Relaxed structures: SnGe3O4

Biaxial strain was applied to SnGe3O4 in the (001) plane. Positive strain is tensile. Indices refer to the conventional cell of the ordered crystal (P1). The atoms and the rest of the lattice relaxed, so that the only stress is the imposed one.

SnGe3O4 (P1), relaxed in LDA (VASP):
8
Lattice="5.0309 -0.0017 -0.0169 -0.3817 0.0462 5.1587 0.0757 -4.7388 -0.0103" pbc="T T T"
O 2.045 -4.124 0.499
O 0.64 -1.854 0.569
Ge 2.413 -2.348 1.129
Sn 0.116 -4.681 1.322
Ge 2.355 -4.654 3.952
Ge 4.546 -2.252 3.953
O 4.093 -4.035 4.473
O 2.8 -1.661 4.613

SnGe3O4 (P1), +0.75% biaxial strain in the (001) plane, relaxed in r2SCAN+rVV10 (our DFT code):
8
Lattice="5.1523 0.0013 0.0487 -0.3239 0.0283 5.3143 0.0745 -4.8444 0.0078" pbc="T T T"
O 2.062 -4.181 0.495
O 0.683 -1.868 0.501
Ge 2.405 -2.421 1.139
Sn 0.165 -4.828 1.322
Ge 2.539 -4.798 4.187
Ge 4.673 -2.359 4.197
O 4.223 -4.107 4.775
O 2.97 -1.682 4.877

SnGe3O4 (P1), +0.75% biaxial strain in the (001) plane, relaxed in rVV10 (our DFT code):
8
Lattice="5.3063 0.0001 0.001 -0.3831 0.0297 5.356 0.0779 -4.9794 0.0067" pbc="T T T"
O 2.141 -4.3 0.506
O 0.7 -1.927 0.525
Ge 2.48 -2.484 1.14
Sn 0.19 -4.956 1.318
Ge 2.557 -4.931 4.192
Ge 4.743 -2.418 4.176
O 4.305 -4.229 4.73
O 3 -1.731 4.877

SnGe3O4 (P1), +0.75% biaxial strain in the (001) plane, relaxed in LDA (VASP):
8
Lattice="5.0647 -0.0001 -0.0202 -0.3878 0.0432 5.1331 0.0747 -4.7737 -0.0071" pbc="T T T"
O 2.044 -4.145 0.484
O 0.656 -1.86 0.558
Ge 2.42 -2.375 1.127
Sn 0.127 -4.726 1.316
Ge 2.374 -4.701 3.933
Ge 4.561 -2.278 3.93
O 4.104 -4.057 4.457
O 2.829 -1.664 4.609

SnGe3O4 (P1), +1.5% biaxial strain in the (001) plane, relaxed in r2SCAN+rVV10 (our DFT code):
8
Lattice="5.1905 0.0019 0.0491 -0.3276 0.0269 5.2883 0.0747 -4.8801 0.0103" pbc="T T T"
O 2.067 -4.204 0.479
O 0.697 -1.876 0.484
Ge 2.411 -2.446 1.137
Sn 0.181 -4.873 1.315
Ge 2.568 -4.842 4.17
Ge 4.691 -2.383 4.178
O 4.242 -4.13 4.766
O 3.001 -1.687 4.876

SnGe3O4 (P1), +1.5% biaxial strain in the (001) plane, relaxed in rVV10 (our DFT code):
8
Lattice="5.3456 0.0006 0.0036 -0.384 0.0261 5.324 0.078 -5.0161 0.0111" pbc="T T T"
O 2.145 -4.324 0.492
O 0.716 -1.933 0.507
Ge 2.485 -2.51 1.14
Sn 0.205 -5.003 1.313
Ge 2.59 -4.98 4.172
Ge 4.766 -2.447 4.153
O 4.327 -4.255 4.72
O 3.037 -1.737 4.875

SnGe3O4 (P1), +1.5% biaxial strain in the (001) plane, relaxed in LDA (VASP):
8
Lattice="5.1023 0.0005 -0.0236 -0.3945 0.0407 5.1046 0.0749 -4.8089 -0.0038" pbc="T T T"
O 2.046 -4.166 0.467
O 0.674 -1.865 0.544
Ge 2.427 -2.403 1.125
Sn 0.14 -4.772 1.309
Ge 2.398 -4.749 3.911
Ge 4.577 -2.303 3.904
O 4.116 -4.079 4.438
O 2.861 -1.667 4.606

SnGe3O4 (P1), +2.25% biaxial strain in the (001) plane, relaxed in r2SCAN+rVV10 (our DFT code):
8
Lattice="5.2288 0.0019 0.0506 -0.3305 0.0251 5.2592 0.0752 -4.9161 0.013" pbc="T T T"
O 2.071 -4.227 0.462
O 0.712 -1.883 0.467
Ge 2.416 -2.472 1.134
Sn 0.123 -0.002 1.296
Ge 2.599 -4.887 4.15
Ge 4.71 -2.409 4.157
O 4.262 -4.154 4.758
O 3.034 -1.692 4.872

SnGe3O4 (P1), +2.25% biaxial strain in the (001) plane, relaxed in rVV10 (our DFT code):
8
Lattice="5.3851 0.0006 0.007 -0.3842 0.0241 5.2873 0.0786 -5.0531 0.014" pbc="T T T"
O 2.148 -4.347 0.474
O 0.733 -1.939 0.485
Ge 2.489 -2.537 1.138
Sn 0.142 0.002 1.291
Ge 2.625 -5.028 4.147
Ge 4.788 -2.474 4.127
O 4.351 -4.28 4.707
O 3.077 -1.741 4.871

SnGe3O4 (P1), +2.25% biaxial strain in the (001) plane, relaxed in LDA (VASP):
8
Lattice="5.14 0.0005 -0.027 -0.4012 0.0374 5.0713 0.0754 -4.8444 0" pbc="T T T"
O 2.046 -4.187 0.446
O 0.692 -1.871 0.528
Ge 2.433 -2.432 1.123
Sn 0.154 -4.818 1.301
Ge 2.422 -4.799 3.884
Ge 4.593 -2.33 3.874
O 4.129 -4.103 4.417
O 2.895 -1.67 4.602

SnGe3O4 (P1), +2.25% biaxial strain in the (001) plane, other dimensions held, relaxed in r2SCAN+rVV10 (our DFT code):
8
Lattice="5.2298 0.0012 0.0505 -0.3276 0.0307 5.3383 0.0757 -4.9165 0.0054" pbc="T T T"
O 2.077 -4.229 0.462
O 0.708 -1.885 0.464
Ge 2.414 -2.471 1.131
Sn 0.125 -0.002 1.296
Ge 2.604 -4.879 4.221
Ge 4.712 -2.403 4.23
O 4.27 -4.152 4.83
O 3.033 -1.689 4.945

SnGe3O4 (P1), +2.25% biaxial strain in the (001) plane, other dimensions held, relaxed in rVV10 (our DFT code):
8
Lattice="5.3861 -0.0001 0.0011 -0.3882 0.0355 5.3873 0.0791 -5.0535 0.0012" pbc="T T T"
O 2.154 -4.35 0.468
O 0.728 -1.942 0.483
Ge 2.49 -2.537 1.129
Sn 0.145 0.002 1.294
Ge 2.623 -5.012 4.229
Ge 4.784 -2.461 4.212
O 4.352 -4.271 4.791
O 3.067 -1.734 4.952

SnGe3O4 (P1), +2.25% biaxial strain in the (001) plane, other dimensions held, relaxed in LDA (VASP):
8
Lattice="5.1409 -0.0003 -0.0158 -0.388 0.0561 5.165 0.0759 -4.8448 -0.0193" pbc="T T T"
O 2.056 -4.191 0.449
O 0.684 -1.874 0.52
Ge 2.431 -2.428 1.118
Sn 0.158 -4.82 1.285
Ge 2.439 -4.771 3.964
Ge 4.606 -2.311 3.966
O 4.151 -4.089 4.508
O 2.9 -1.657 4.68
